Relaxed structures: amorphous Si50H30N12B8 at 2.081 g/cm³

A learned potential made each cell by melting and quenching, and DFT then relaxed it at 0 K.

A cell of the glass, at a fixed density (B10H37N15Si62), relaxed in r2SCAN+rVV10:
124
Lattice="11.8716 0 0 0 11.8716 0 0 0 11.8716" pbc="T T T"
Si 0.633 6.954 0.035
Si 3.655 9.446 0.105
H 2.468 0.776 0.389
Si 8.811 2.969 0.42
H 4.442 5.295 0.401
H 10.27 9.882 0.39
H 5.919 6.538 0.531
N 3.509 4.912 0.55
H 3.454 8.08 0.641
Si 9.941 1.026 0.828
H 8.111 9.459 0.891
N 6.305 11.329 0.946
H 8.896 11.645 0.905
H 4.418 1.204 1.194
Si 9.158 5.985 1.389
N 3.686 10.538 1.453
Si 6.828 6.147 1.649
Si 7.745 10.712 1.581
Si 4.848 11.795 1.834
H 1.41 9.417 1.869
B 9.406 4.09 2.034
H 10.425 10.077 2.025
Si 7.436 3.892 2.073
Si 0.807 4.199 2.069
Si 3.058 4.5 2.134
Si 0.751 6.613 2.385
Si 2.496 10.141 2.64
Si 10.98 0.996 2.881
Si 10.352 7.115 2.954
Si 10.859 3.294 3.098
H 8.138 1.636 3.213
Si 10.099 9.37 3.286
H 5.837 1.191 3.676
Si 5.882 6.808 3.712
Si 0.997 11.734 3.654
B 5.128 0.204 3.766
N 3.11 8.942 3.766
Si 8.197 10.561 3.778
Si 4.514 4.907 3.852
Si 9.005 0.845 4.149
Si 6.319 3.397 4.107
Si 1.898 7.727 4.291
Si 4.703 8.718 4.485
Si 6.093 10.568 4.638
H 2.683 6.582 4.84
Si 11.63 10.122 4.789
Si 7.387 5.471 4.954
Si 9.9 6.06 4.982
Si 11.203 4.12 5.19
Si 3.858 0.521 5.309
Si 1.554 1.018 5.591
B 0.646 8.566 5.582
H 10.895 10.941 5.803
Si 3.671 4.227 5.908
B 8.917 1.462 6.02
Si 1.441 3.349 5.954
Si 5.236 2.437 6.119
H 6.417 10.686 6.094
N 4.424 8.401 6.18
Si 10.95 7.643 6.386
H 5.185 7.901 6.637
H 7.867 8.42 6.588
H 9.533 0.657 6.688
Si 9.637 3.235 6.682
N 4.013 11.284 6.674
H 3.858 5.341 6.87
Si 7.241 1.52 6.959
Si 8.283 5.125 7.002
H 9.075 10.402 7.087
Si 9.14 8.923 7.212
Si 1.447 9.417 7.217
Si 3.726 9.646 7.171
H 11.589 5.594 7.313
H 2.218 6.056 7.637
Si 0.72 11.718 7.635
Si 4.192 0.715 7.824
B 11.432 6.554 8.049
Si 1.071 3.19 8.255
N 7.135 0.733 8.425
N 8.336 5.944 8.491
H 4.278 9.444 8.53
Si 10.674 2.84 8.709
Si 1.27 5.502 8.658
H 4.758 5.826 8.709
H 5.567 11.017 8.684
H 4.722 3.272 8.802
Si 10.622 0.515 8.885
Si 0.935 7.838 8.887
N 9.244 8.484 8.894
B 5.768 0.328 8.96
Si 2.148 1.227 8.963
N 5.609 5.359 9
B 5.662 3.955 9.069
Si 9.787 6.816 9.082
Si 8.359 0.126 9.508
H 6.683 3.449 9.451
Si 6.997 6.215 9.571
H 11.869 8.57 9.844
N 6.718 7.909 9.855
H 3.329 4.072 10.008
Si 8.137 8.919 10.132
B 1.89 6.58 10.303
H 3.021 6.98 10.321
H 10.44 9.857 10.302
N 7.653 10.564 10.279
N 5.473 0.467 10.417
H 4.645 7.403 10.526
B 5.474 8.262 10.468
H 2.254 10.641 10.514
H 8.366 1.131 10.612
Si 10.409 3.858 10.803
H 7.416 5.55 10.823
H 5.617 1.357 10.883
Si 2.463 4.772 10.99
N 2.248 9.741 10.999
Si 11.34 0.216 11.068
N 5.145 9.523 11.081
Si 6.143 10.947 11.124
Si 1.504 1.301 11.266
Si 10.324 6.184 11.251
B 10.946 10.194 11.336
H 8.702 8.398 11.385
Si 0.673 9.173 11.4
Si 0.7 3.46 11.707

A cell of the glass, at a fixed density (B10H39N15Si64), relaxed in r2SCAN+rVV10:
128
Lattice="11.9804 0 0 0 11.9804 0 0 0 11.9804" pbc="T T T"
Si 0.868 0.614 0.011
H 4.335 10.114 0.115
Si 3.563 3.412 0.204
H 6.744 9.743 0.22
Si 11.685 2.453 0.588
Si 10.497 5.418 0.587
N 4.046 7.662 0.69
Si 11.639 8.252 0.939
Si 8.672 4.027 0.978
H 4.908 8.133 0.956
Si 9.484 1.92 1.108
H 7.973 6.989 1.242
Si 5.48 0.62 1.272
N 1.799 6.214 1.291
H 6.152 5.679 1.665
Si 11.82 11.179 1.664
H 6.399 3.564 1.777
Si 1.885 9.993 1.807
Si 5.114 2.841 1.917
Si 1.533 3.133 1.924
Si 0.167 6.243 2.044
Si 3.029 7.234 1.971
H 6.099 8.071 2.13
H 8.043 4.56 2.2
Si 3.507 11.613 2.254
Si 5.817 6.712 2.653
N 2.231 8.56 2.785
H 7.074 10.405 2.851
Si 6.856 11.865 3.022
N 4.153 6.544 3.102
Si 8.906 1.096 3.19
Si 2.449 1.481 3.242
H 4.129 10.889 3.423
Si 11.008 0.147 3.61
Si 0.911 4.671 3.644
H 10.989 8.93 3.812
H 7.25 4.402 3.886
H 8.644 2.329 3.985
N 6.863 6.639 4.025
Si 4.363 2.451 4.128
H 8.738 10.297 4.299
H 6.468 8.854 4.443
B 7.485 5.426 4.455
Si 1.8 8.553 4.454
N 2.141 5.465 4.6
B 7.187 7.907 4.619
Si 11.385 10.107 4.628
Si 3.59 6.381 4.692
H 0.706 7.584 4.684
Si 0.769 1.213 4.802
Si 5.499 0.5 4.869
N 1.135 10.06 4.896
H 10.41 3.135 5.075
Si 11.856 3.337 5.32
H 8.775 0.631 5.353
N 3.178 7.967 5.351
N 8.394 8.047 5.366
H 1.647 5.678 5.475
Si 8.868 9.689 5.642
B 9.15 6.857 5.718
H 7.27 5.07 5.849
B 8.506 5.288 5.808
N 4.619 5.59 5.813
H 6.42 0.999 5.934
H 9.08 4.253 5.92
H 10.341 6.93 5.865
Si 4.189 3.868 6.014
Si 1.655 11.337 5.975
N 10.493 10.037 6.11
Si 4.035 11.205 6.282
H 0.395 5.972 6.594
N 7.917 10.67 6.722
Si 8.53 0.324 6.779
Si 3.89 8.645 6.786
H 7.075 3.062 6.894
H 5.278 3.327 6.861
Si 0.386 4.626 7.246
Si 5.052 6.49 7.243
H 1.165 7.786 7.211
H 6.417 9.092 7.236
B 6.815 10.204 7.447
N 0.757 11.07 7.444
H 6.692 6.445 7.534
Si 11 10.957 7.497
N 10.091 0.472 7.586
Si 2.573 3.933 7.701
Si 8.343 6.031 7.706
H 9.06 8.692 7.722
Si 7.54 2.06 7.873
Si 4.162 0.6 8.188
H 6.282 10.898 8.264
H 1.066 1.332 8.373
B 10.204 1.711 8.352
B 9.032 7.745 8.436
N 9.088 2.648 8.454
Si 1.094 8.031 8.682
H 10.594 10.17 8.674
Si 2.351 1.925 8.792
H 11.228 1.99 8.901
Si 1.451 10.368 8.899
Si 4.122 5.191 8.952
H 5.489 8.727 9.031
Si 9.026 4.258 9.125
Si 11.184 5.097 9.232
Si 10.854 7.445 9.293
H 8.255 7.932 9.352
Si 5.879 1.681 9.463
Si 2.644 6.672 9.901
Si 3.46 11.267 9.917
H 9.352 0.935 10.148
B 5.672 8.794 10.209
H 6.931 9.536 10.186
Si 5.374 3.84 10.459
H 5.941 7.745 10.745
Si 0.15 10.917 10.666
B 4.569 9.971 10.914
Si 7.598 4.718 10.979
Si 2.841 1.367 11.061
B 6.316 10.128 11.137
Si 6.518 0.144 11.175
Si 0.017 4.294 11.203
Si 3.495 8.332 11.177
Si 9.994 8.373 11.304
Si 8.808 0.479 11.446
Si 1.395 9.21 11.709
Si 2.054 5.278 11.793
Si 8.593 6.689 11.901
Si 10.169 10.611 11.854

A cell of the glass, at a fixed density (B10H37N15Si62), relaxed in r2SCAN+rVV10:
124
Lattice="11.8716 0 0 0 11.8716 0 0 0 11.8716" pbc="T T T"
Si 9.499 1.632 0.002
B 4.472 3.81 0.002
Si 1.574 8.983 0.101
H 11.297 10.708 0.141
B 2.831 3.688 0.267
H 8.069 1.606 0.419
Si 6.228 11.731 0.388
B 9.96 5.876 0.459
Si 10.334 7.902 0.623
N 7.215 5.294 0.67
Si 2.214 11.144 0.82
H 0.038 1.697 0.91
Si 5.499 5.273 0.886
H 2.242 2.93 0.977
Si 2.468 6.927 1.011
Si 7.005 9.676 1.078
Si 11.863 5.861 1.161
B 10.837 1.403 1.377
B 0.475 7.826 1.352
Si 10.861 11.261 1.464
Si 8.543 5.115 1.763
Si 9.267 9.564 1.856
H 8.877 3.702 2.07
H 0.419 4.821 2.138
H 4.61 11.131 2.109
H 0.078 10.734 2.345
H 10.55 1.91 2.43
H 2.76 6.588 2.424
H 4.265 3.374 2.517
H 0.532 8.283 2.457
N 5.407 5.718 2.551
H 0.788 1.315 2.819
Si 1.772 0.25 2.994
H 6.192 2.422 3
H 4.533 5.535 3.032
H 3.113 8.656 2.97
Si 6.342 8.888 3.141
H 1.948 3.328 3.166
N 8.131 5.917 3.227
N 3.286 1.1 3.321
H 9.209 9.2 3.304
H 8.714 2.407 3.446
Si 4.528 11.797 3.431
B 6.791 1.522 3.519
Si 3.295 2.814 3.463
Si 6.555 6.6 3.489
N 8.18 1.606 3.752
Si 4.195 8.96 3.948
N 6.095 0.325 3.951
H 11.25 10.18 4.101
H 0.856 6.215 4.227
H 3.102 5.422 4.338
H 1.274 8.598 4.322
H 10.254 0.033 4.4
H 0.263 3.699 4.392
H 9.94 4.537 4.529
N 3.969 10.574 4.506
Si 7.004 10.744 4.522
N 1.359 11.272 4.49
Si 8.841 0.326 4.712
Si 9.048 5.716 4.695
B 0.189 10.573 4.875
Si 0.67 7.454 5.036
N 3.695 3.417 5.055
N 6.069 6.358 5.142
B 3.561 4.799 5.274
N 4.061 7.908 5.327
Si 10.271 7.549 5.412
H 10.674 2.089 5.451
Si 0.034 2.904 5.624
B 4.742 6.672 5.638
Si 2.739 11.1 5.561
H 4.236 2.844 5.695
H 0.002 10.325 6.037
Si 7.269 5.676 6.224
N 3.111 0.74 6.253
N 4.008 5.591 6.407
N 1.533 7.362 6.53
Si 2.974 8.265 6.637
Si 1.752 1.771 6.719
Si 9.019 8.968 6.789
N 2.492 9.909 6.755
H 1.552 6.428 6.93
Si 7.16 10.386 6.861
Si 8.319 0.574 6.975
H 1.22 4.947 7.34
Si 6.358 1.897 7.432
Si 11.703 4.38 7.441
Si 10.462 6.371 7.463
Si 4.186 1.09 7.632
H 10.086 9.589 7.641
Si 6.454 4.203 7.787
Si 8.242 7.045 7.821
H 3.771 7.94 7.841
Si 4.138 4.918 8.04
Si 10.199 0.554 8.438
Si 2.89 2.877 8.43
Si 1.969 10.38 8.392
Si 0.717 0.617 8.498
Si 5.915 10.047 8.946
Si 3.956 11.228 9.176
Si 11.385 7.413 9.33
Si 11.793 3.453 9.582
Si 7.881 3.782 9.598
Si 1.609 8.363 9.649
Si 9.746 2.449 9.706
Si 3.119 6.461 9.708
Si 6.533 1.875 9.801
B 1.478 2.182 9.771
Si 7.894 7.462 10.05
Si 9.38 11.013 10.063
Si 7.166 11.56 10.161
Si 9.822 8.734 10.401
H 4.75 4.161 10.721
Si 11.338 5.471 10.719
H 1.767 1.925 10.912
Si 6.129 8.682 10.927
Si 8.258 5.487 11.161
Si 1.865 5.219 11.337
Si 4.059 11.747 11.418
H 9.642 11.855 11.373
Si 4.483 7.121 11.501
Si 5.142 1.936 11.679
H 1.208 11.863 11.862

A cell of the glass, at a fixed density (B10H37N15Si62), relaxed in r2SCAN+rVV10:
124
Lattice="11.8716 0 0 0 11.8716 0 0 0 11.8716" pbc="T T T"
H 0.796 3.02 0.089
Si 1.222 0.156 0.336
H 2.24 4.971 0.257
H 6.127 0.089 0.478
H 0 5.126 0.519
Si 7.417 5.487 0.456
Si 11.654 6.944 0.577
H 7.513 2.61 0.73
Si 3.288 0.983 0.933
Si 3.515 8.336 0.932
B 8.794 6.5 1.294
B 7.141 3.671 1.418
H 3.937 4.051 1.435
H 5.943 3.608 1.474
H 8.746 7.68 1.498
Si 11.588 9.136 1.471
Si 0.741 3.278 1.567
B 11.798 5.153 1.77
Si 9.611 0.553 1.932
Si 7.242 9.373 1.893
Si 11.849 1.069 2.144
Si 3.024 3.076 2.071
H 0.86 5.758 2.262
Si 1.988 9.359 2.398
Si 9.927 5.349 2.502
Si 5.371 7.981 2.5
Si 9.585 10.107 2.459
Si 3.478 11.338 2.675
Si 5.863 10.968 2.943
Si 8.393 3.604 2.985
B 8.824 1.708 3.364
H 5.783 4.849 3.413
N 3.279 3.305 3.804
Si 5.787 6.244 3.889
Si 7.344 0.531 3.999
H 5.533 2.916 3.98
H 9.666 1.586 4.243
H 1.02 3.35 4.208
H 7.775 4.177 4.223
Si 1.817 7.761 4.157
Si 0.221 0.111 4.277
B 4.539 3.307 4.52
Si 9.937 6.513 4.518
Si 5.186 9.353 4.497
B 2.13 3.605 4.606
Si 10.472 10.265 4.672
Si 2.459 11.554 4.738
H 4.723 6.363 4.933
H 4.437 1.291 5.004
Si 7.702 7.034 5.001
Si 11.518 8.18 5.113
Si 3.021 9.374 5.353
Si 5.727 0.864 5.557
H 9.398 3.194 5.624
H 10.144 5.477 5.566
Si 8.407 11.029 5.574
H 2.769 0.743 5.745
N 4.615 3.818 5.886
N 2.238 4.18 5.909
Si 7.089 9.1 5.867
H 11.555 4.439 6.066
Si 11.79 0.96 6.424
H 6.914 4.497 6.405
H 5.432 11.534 6.415
B 3.524 4.577 6.473
N 6.308 2.102 6.606
N 9.122 3.012 6.577
B 5.554 3.318 6.843
Si 0.836 3.971 6.845
Si 7.126 5.881 6.913
H 1.084 11.621 6.915
Si 7.882 2.013 7.204
H 9.25 7.726 7.229
N 8.416 0.248 7.272
N 0.438 2.333 7.332
N 3.671 5.582 7.535
Si 11.831 7.886 7.452
Si 2.744 9.045 7.622
B 9.548 6.713 7.813
N 1.639 7.677 7.837
N 8.583 5.651 7.89
Si 10.14 0.294 7.959
H 5.485 3.749 7.951
Si 9.076 4.011 8.008
H 11.375 9.177 8.087
Si 5.139 6.32 8.206
Si 6.8 9.178 8.179
N 1.128 4.91 8.251
N 10.899 6.635 8.277
Si 1.655 11.012 8.275
Si 2.275 6.172 8.393
H 4.584 1.288 8.609
H 2.612 0.215 8.658
Si 11.203 2.28 8.734
N 7.93 2.929 8.666
Si 7.321 11.38 8.669
N 10.556 3.888 8.837
Si 4.669 8.594 8.89
Si 11.552 5.247 9.087
Si 5.703 0.998 9.547
H 5.478 5.68 9.501
Si 11.536 10.939 9.459
H 5.786 3.973 9.912
Si 6.871 2.973 10.035
Si 8.365 8.418 9.966
N 2.547 6.472 10.084
H 3.347 3.94 10.233
H 9.625 5.53 10.404
Si 8.617 10.702 10.424
H 0.052 5.415 10.492
Si 11.697 1.103 10.626
H 8.514 1.514 10.891
Si 3.223 5.175 11.048
Si 4.663 9.523 11.113
Si 9.522 6.763 11.223
H 6.506 5.998 11.278
Si 1.825 7.563 11.29
Si 0.675 9.812 11.298
Si 9.562 0.647 11.498
Si 6.956 9.412 11.496
Si 4.92 11.867 11.462
B 7.885 3.471 11.701
H 9.089 3.501 11.663
H 4.512 5.551 11.662

A cell of the glass, at a fixed density (B10H37N15Si62), relaxed in r2SCAN+rVV10:
124
Lattice="11.8716 0 0 0 11.8716 0 0 0 11.8716" pbc="T T T"
H 9.87 2.781 0.008
Si 5.235 8.849 0.036
Si 1.439 9.116 0.006
N 1.745 4.194 0.154
H 10.421 9.18 0.339
N 2.668 1.553 0.464
H 6.5 8.403 0.659
H 6.014 5.838 0.827
H 11.228 7.224 0.808
H 10.647 4.306 0.933
H 8.398 5.979 0.916
N 4.301 3.86 1.041
H 3.459 6.64 1.125
Si 8.282 10.461 1.077
Si 4.026 10.52 1.209
H 4.659 11.857 1.153
H 8.479 3.998 1.688
Si 1.092 4.285 1.723
Si 10.048 11.829 1.713
B 11.125 4.987 1.83
B 10.976 6.754 1.876
H 6.974 2.777 1.953
Si 2.208 1.583 2.134
Si 9.261 5.597 2.058
N 0.839 2.605 2.17
H 9.837 7.237 2.187
Si 1.205 9.136 2.397
H 1.869 0.207 2.525
B 7.961 3.225 2.52
H 6.044 6.852 2.509
Si 3.844 3.95 2.736
N 2.346 4.883 2.845
H 10.886 4.408 2.89
Si 9.357 1.843 2.96
N 3.453 2.261 3.106
Si 7.228 9.92 3.096
Si 11.47 10.708 3.172
H 7.293 0.943 3.429
Si 11.574 2.461 3.435
Si 0.211 7.3 3.435
Si 3.11 10.038 3.359
Si 6.199 7.854 3.603
Si 6.174 0.069 3.898
B 7.091 3.805 3.933
Si 8.494 5.255 4.24
H 6.821 2.695 4.333
Si 1.633 5.633 4.281
Si 4.208 1.444 4.437
Si 4.261 8.477 4.641
Si 11.062 8.919 4.731
Si 11.677 0.523 4.765
Si 5.272 4.228 4.828
Si 8.768 9.385 4.876
Si 9.519 1.369 5.246
Si 0.374 3.837 5.221
Si 7.727 7.234 5.276
Si 3.09 11.467 5.292
N 4.498 2.806 5.562
Si 9.877 3.834 5.638
Si 3.018 6.86 5.755
Si 6.364 11.451 6.149
Si 8.66 11.263 6.342
Si 4.557 9.99 6.446
Si 1.239 0.342 6.519
H 5.963 0.856 6.747
Si 4.794 5.697 6.692
H 7.485 2.509 6.847
Si 11.807 8.795 6.904
Si 1.367 2.64 6.99
Si 3.77 3.014 7.143
Si 6.876 6.594 7.359
Si 2.126 8.12 7.53
Si 10.083 5.058 7.668
N 4.12 4.562 7.877
H 4.283 0.863 7.978
Si 0.02 10.843 7.959
B 7.431 2.713 8.052
Si 10.298 7.421 8.132
B 3.645 9.372 8.117
N 4.517 1.823 8.226
Si 11.368 3.172 8.378
Si 7.867 4.637 8.379
Si 9.685 11.494 8.408
Si 9.288 1.924 8.701
B 6.085 1.855 8.753
Si 8.06 8.003 8.839
H 4.343 8.606 8.753
H 3.255 10.321 8.782
H 6.318 0.693 8.997
H 0.854 10.63 9.188
Si 3.465 4.819 9.502
N 1.801 5.388 9.541
Si 1.394 7.142 9.56
B 4.398 2.06 9.737
H 7.856 5.015 9.826
B 11.366 7.769 9.792
H 5.765 2.343 9.936
Si 8.526 10.086 9.927
H 2.054 0.575 9.98
N 11.837 3.152 10.069
H 7.892 7.187 10.076
N 3.6 3.23 10.209
H 4.272 1.054 10.369
H 5.532 9.507 10.608
Si 10.534 2.142 10.702
Si 0.76 4.559 10.673
N 4.333 5.78 10.69
H 10.806 7.265 10.732
Si 11.231 9.583 10.784
H 3.14 10.421 10.871
N 2.226 7.822 11.011
H 7.859 1.138 11.094
H 11.606 5.517 11.086
H 5.797 11.778 11.126
H 6.269 3.998 11.154
Si 7.26 11.643 11.2
Si 1.811 0.368 11.425
Si 11.34 0.061 11.576
Si 3.701 7.132 11.606
H 8.953 8.022 11.694
B 9.238 9.182 11.708
Si 3.102 3.15 11.839
N 2.644 10.602 11.764
Si 5.301 4.848 11.863

A cell of the glass, at a fixed density (B10H39N15Si64), relaxed in r2SCAN+rVV10:
128
Lattice="11.9804 0 0 0 11.9804 0 0 0 11.9804" pbc="T T T"
Si 3.413 5.229 0
Si 10.417 4.843 0.142
Si 11.662 6.902 0.206
Si 8.166 0.923 0.439
Si 4.986 8.73 0.718
Si 8.884 8.888 0.69
Si 1.015 9.847 0.752
Si 1.796 6.517 0.993
Si 5.681 10.931 0.977
Si 5.981 3.479 1.332
Si 2.779 8.536 1.477
Si 11.056 8.797 1.506
Si 7.946 10.851 1.533
Si 1.238 0.291 1.56
Si 11.104 1.421 1.872
Si 4.806 5.432 1.894
Si 2.316 2.314 1.974
Si 8.031 2.642 2.048
Si 8.287 6.978 2.023
Si 10.123 3.714 2.197
Si 5.995 7.41 2.382
Si 0.144 6.745 2.679
Si 4.513 2.228 2.796
Si 4.79 11.908 2.895
H 8.253 10.846 2.999
Si 10.038 5.832 3.369
Si 2.557 11.339 3.364
H 0.27 4.356 3.631
Si 10.704 0.017 3.685
Si 1.562 3.634 3.745
Si 3.588 4.738 3.752
Si 2.938 8.945 3.768
Si 10.908 9.606 3.824
H 7.769 9.014 4.095
N 4.489 3.242 4.235
Si 5.288 8.676 4.238
Si 7.652 2.178 4.295
H 6.354 1.473 4.372
Si 0.778 8.286 4.372
H 11.836 0.544 4.515
H 7.533 5.367 4.506
Si 5.683 10.921 4.787
N 9.885 8.828 4.973
N 10.099 5.989 5.135
Si 9.009 0.516 5.151
B 8.374 8.958 5.163
H 10.388 3.724 5.27
Si 3.313 6.473 5.283
Si 7.422 4.201 5.426
Si 2.219 0.294 5.484
H 7.939 7.992 5.78
Si 1.935 2.619 5.871
Si 4.793 3.132 5.941
B 10.296 4.773 5.863
N 0.215 7.694 5.923
Si 10.446 7.532 5.959
Si 7.691 10.759 5.96
H 0.996 11.627 6.018
Si 5.047 7.607 6.246
H 5.301 1.798 6.267
N 5.965 4.339 6.365
H 8.589 4.3 6.365
Si 4.068 11.268 6.44
H 10.907 0.865 6.651
N 9.896 0.983 6.749
H 0.712 2.798 6.709
N 3.277 3.41 6.74
N 2.346 5.984 6.668
H 9.723 1.947 7.043
H 10.584 4.794 7.028
Si 1.334 7.273 7.162
H 6.72 0.749 7.391
Si 5.804 5.738 7.384
Si 3.768 9.172 7.409
H 4.631 0.117 7.534
N 9.863 7.564 7.628
N 2.142 8.675 7.731
H 9.789 10.859 7.69
H 0.789 10.967 7.743
B 9.261 11.936 7.746
Si 2.972 4.785 7.762
H 7.367 8.67 7.826
B 7.407 11.814 7.752
N 7.37 6.051 8.114
H 7.754 3.813 8.336
Si 8.249 7.592 8.312
N 0.415 6.624 8.444
B 8.153 4.922 8.503
N 4.492 5.346 8.508
H 6.592 10.992 8.554
H 4.457 9.497 8.666
Si 1.288 9.921 8.678
Si 11.088 7.641 8.892
B 8.317 0.657 8.962
H 8.3 1.849 9.034
N 1.753 4.491 8.963
H 9.215 5.105 9.018
H 9.53 0.226 9.055
H 1.613 1.843 9.088
B 0.726 5.48 9.194
N 11.789 9.142 9.195
H 10.395 3.322 9.302
H 3.163 11.715 9.384
H 11.352 0.018 9.523
H 5.454 8.874 9.627
H 11.157 9.846 9.582
B 7.252 11.483 9.591
H 4.962 2.876 9.859
Si 1.376 3.046 9.934
H 7.807 10.49 10.014
B 2.585 10.824 9.973
H 0.023 5.295 10.142
H 10.483 7.071 10.125
Si 4.857 5.755 10.192
H 7.293 3.397 10.333
H 3.322 10.037 10.533
Si 11.069 3.16 10.624
Si 8.114 7.776 10.701
Si 5.762 7.892 10.684
B 11.223 11.713 10.697
H 10.56 10.712 10.887
Si 6.23 0.314 11.136
Si 4.898 2.219 11.209
Si 6.595 4.417 11.168
Si 1.176 11.502 11.22
Si 10.335 1.196 11.651
Si 2.778 2.999 11.811
Si 8.316 5.803 11.945
